Relaxed surfaces of In2BiAs (I-42d)

Miller indices refer to the conventional cell with roughly a = 6.5 Å, c = 12.8 Å. A slab's termination, or an adsorbate's site, needn't be the most stable one. Unless it was free, the lattice is the bulk crystal's, which may come from another functional.

A (001) slab (4 As, 4 Bi and 8 In atoms), relaxed in r2SCAN:
16
Lattice="6.4426 0 0 0 6.4426 0 0 0 27.2338" pbc="T T F"
Bi 6.173 0.29 8.599
In 1.591 4.668 8.573
As 3.46 3.008 8.82
In 1.793 1.568 10.399
In 4.698 4.836 10.41
Bi 0.023 3.209 12.036
As 3.215 6.414 12.014
In 4.817 1.406 13.597
In 1.596 5.036 13.637
As 6.437 0.029 15.22
Bi 3.244 3.233 15.198
In 1.477 1.607 16.824
In 5.015 4.875 16.835
As 0.239 3.434 18.414
Bi 2.952 6.153 18.635
In 4.812 1.775 18.66

A (102) slab (10 As, 10 Bi and 20 In atoms), relaxed in r2SCAN:
40
Lattice="6.4426 0 0 0 18.1439 0 0 0 23.8186" pbc="T T F"
Bi 0.034 13.524 6.951
Bi 0.122 18.133 6.983
As 0.046 9.07 7.238
As 0.147 4.603 7.281
In 5.229 2.431 7.813
In 5.333 6.807 7.919
In 5.032 15.864 7.903
In 5.129 11.179 8.002
In 1.622 13.556 9.422
In 1.437 9.207 9.505
As 3.072 11.314 9.649
As 3.066 15.818 9.647
In 1.436 17.952 9.604
Bi 3.052 2.242 9.665
In 1.262 4.537 9.699
Bi 3.062 6.809 9.672
Bi 6.369 13.547 11.815
In 4.711 15.944 11.767
As 6.328 18.093 11.815
In 4.91 2.229 11.909
In 4.502 11.301 11.909
As 6.328 4.508 12.003
Bi 6.369 9.054 12.003
In 4.711 6.657 12.051
Bi 3.062 15.792 14.146
In 1.262 18.064 14.12
Bi 3.052 2.216 14.154
In 1.436 4.649 14.215
As 3.066 6.783 14.172
As 3.072 11.287 14.17
In 1.437 13.394 14.314
In 1.622 9.045 14.396
In 5.129 11.422 15.817
In 5.032 6.737 15.916
In 5.333 15.794 15.9
In 5.229 2.026 16.005
As 0.147 17.998 16.538
As 0.046 13.531 16.58
Bi 0.122 4.468 16.836
Bi 0.034 9.077 16.868

A (110) slab (6 As, 6 Bi and 12 In atoms), relaxed in r2SCAN:
24
Lattice="7.8452 0 0 -2.5543 7.4177 0 0 0 26.1374" pbc="T T F"
Bi 1.492 7.365 6.993
As -1.256 3.682 7.181
In -1.001 6.191 7.885
In 4.284 2.683 7.99
In 0.039 2.93 9.375
In 2.431 6.472 9.621
As 2.555 3.784 9.657
Bi 7.715 0.071 9.805
As 3.831 0.059 11.837
In 3.773 2.741 11.832
Bi 6.517 3.75 11.862
In -1.239 6.641 12.2
In 2.683 6.641 13.937
As 7.754 0.059 14.3
In -0.149 2.741 14.305
Bi 2.595 3.75 14.276
Bi 3.792 0.071 16.333
As 6.477 3.784 16.48
In -1.491 6.472 16.517
In 3.962 2.93 16.763
In 0.362 2.683 18.147
In 2.921 6.191 18.252
As 2.667 3.682 18.956
Bi -2.431 7.365 19.144

A (100) slab (8 As, 8 Bi and 16 In atoms), relaxed in r2SCAN:
32
Lattice="6.4426 0 0 0 12.7738 0 0 0 27.3453" pbc="T T F"
In 3.314 10.095 7.319
Bi 2.703 6.998 8.578
As 6.298 3.38 8.746
Bi 0.486 9.17 8.664
In 1.652 1.636 8.938
As 3.455 12.654 8.921
In 1.325 5.064 10.341
In 4.918 1.707 10.382
In 4.749 8.014 10.505
In 1.839 11.04 10.508
Bi 3.123 3.363 11.981
As 6.34 6.509 12.059
Bi 0.068 12.744 12.09
As 3.321 9.595 12.155
In 1.578 8.052 13.478
In 5.007 4.847 13.614
In 4.657 11.234 13.732
In 1.643 1.665 13.868
As 6.343 3.208 15.19
As 3.324 0.122 15.286
Bi 3.153 6.357 15.255
Bi 0.099 9.75 15.364
In 4.915 1.628 16.84
In 1.382 4.653 16.837
In 4.746 8.094 16.963
In 1.897 11.451 17.004
As 6.209 6.267 18.424
In 1.569 8.023 18.407
As 3.366 9.767 18.599
Bi 2.736 2.783 18.681
Bi 0.519 0.611 18.767
In 6.35 3.708 20.026

A (101) slab (12 As, 12 Bi and 24 In atoms), relaxed in r2SCAN with the first 26 atoms held:
48
Lattice="6.4426 0 0 0 14.3066 0 0 0 31.7172" pbc="T T F"
As 0 1.401 11.544
As 3.221 8.554 11.544
In 1.611 6.495 12.081
In 4.832 13.648 12.081
Bi 3.221 4.252 12.982
Bi 0 11.405 12.982
In 1.407 2.101 13.701
In 4.628 9.254 13.701
Bi 0 7.103 14.421
Bi 3.221 14.257 14.421
In 4.832 4.861 15.322
In 1.611 12.014 15.322
As 0 2.801 15.859
As 3.221 9.955 15.859
In 5.036 0.65 16.578
In 1.814 7.804 16.578
As 3.221 5.653 17.297
As 0 12.806 17.297
In 1.611 3.593 17.834
In 4.832 10.747 17.834
Bi 3.221 1.351 18.735
Bi 0 8.504 18.735
In 4.628 6.353 19.454
In 1.407 13.506 19.454
Bi 0 4.202 20.173
Bi 3.221 11.355 20.173
Bi 5.919 0.593 7.336
In 0.684 3.969 7.777
Bi 3.732 2.549 8.312
Bi 0.174 9.944 8.316
In 5.112 12.423 8.595
In 1.617 0.737 9.48
In 5.245 7.981 9.941
As 0.07 5.661 10.046
As 3.075 12.863 10.178
In 1.713 10.632 10.745
In 4.985 3.522 10.794
In 4.758 2.027 21.109
In 1.619 9.087 21.105
As 6.315 14.24 21.55
As 3.364 7.085 21.736
In 2.234 4.696 21.954
In 5.036 12.042 22.358
In 1.995 0.405 23.05
As 3.346 2.679 23.274
As 0.572 10.375 23.252
In 4.494 8.981 23.871
Bi 2.6 12.1 24.298

A (211) slab (8 As, 8 Bi and 16 In atoms), relaxed in r2SCAN with the first 12 atoms held:
32
Lattice="7.8452 0 0 -0.0911 12.023 0 0 0 25.4401" pbc="T T F"
Bi 2.554 6.865 10.743
In 7.693 7.886 11.006
As 1.277 2.569 11.446
In 6.583 3.373 11.619
As 7.754 10.297 12.149
In 5.215 10.992 12.589
Bi 6.477 6.001 12.851
In 3.771 6.914 13.38
Bi 5.2 1.706 13.554
In 2.493 2.727 13.816
As 3.831 9.434 14.257
In 1.292 10.238 14.43
Bi 1.131 3.558 7.104
Bi 0.352 0.647 7.582
In 6.83 5.117 8.283
As 6.838 7.756 8.438
In 5.635 1.079 8.738
In 4.505 8.425 9.313
As 5.053 3.541 9.394
In 2.429 4.124 9.665
Bi 3.794 11.154 9.985
In 1.038 0.113 10.439
As 2.384 5.185 14.887
In 7.644 6.006 15.577
Bi 1.463 0.864 15.766
In 6.528 1.595 16.206
In 4.425 4.556 16.255
In 5.541 10 16.291
Bi 0.231 8.663 16.685
As 6.634 4.14 17.297
As 5.218 11.984 17.888
In 2.532 11.423 18.227

A (112) slab (6 As, 6 Bi and 12 In atoms), relaxed in r2SCAN with the first 12 atoms held:
24
Lattice="7.8452 0 0 0 9.1113 0 0 0 25.5865" pbc="T T F"
In 1.338 2.422 10.939
In 5.261 8.967 10.939
In 5.093 4.7 11.174
In 1.171 6.689 11.174
Bi 2.554 0 11.983
Bi 6.477 2.278 11.983
As 2.554 4.556 11.983
As 6.477 6.833 11.983
In 2.615 4.412 14.648
In 6.538 6.978 14.648
In 2.448 0.144 14.882
In 6.37 2.134 14.882
In 3.906 6.799 8.144
In 0.185 0.083 8.207
In 3.782 2.262 8.21
As 1.16 2.518 8.248
Bi 1.016 6.444 8.185
As 5.264 0.007 8.253
Bi 5.661 4.496 8.257
As 3.813 2.284 15.791
Bi 7.769 4.585 15.83
As 7.772 9.079 15.753
Bi 3.808 6.826 15.858
In 1.109 7.01 17.201
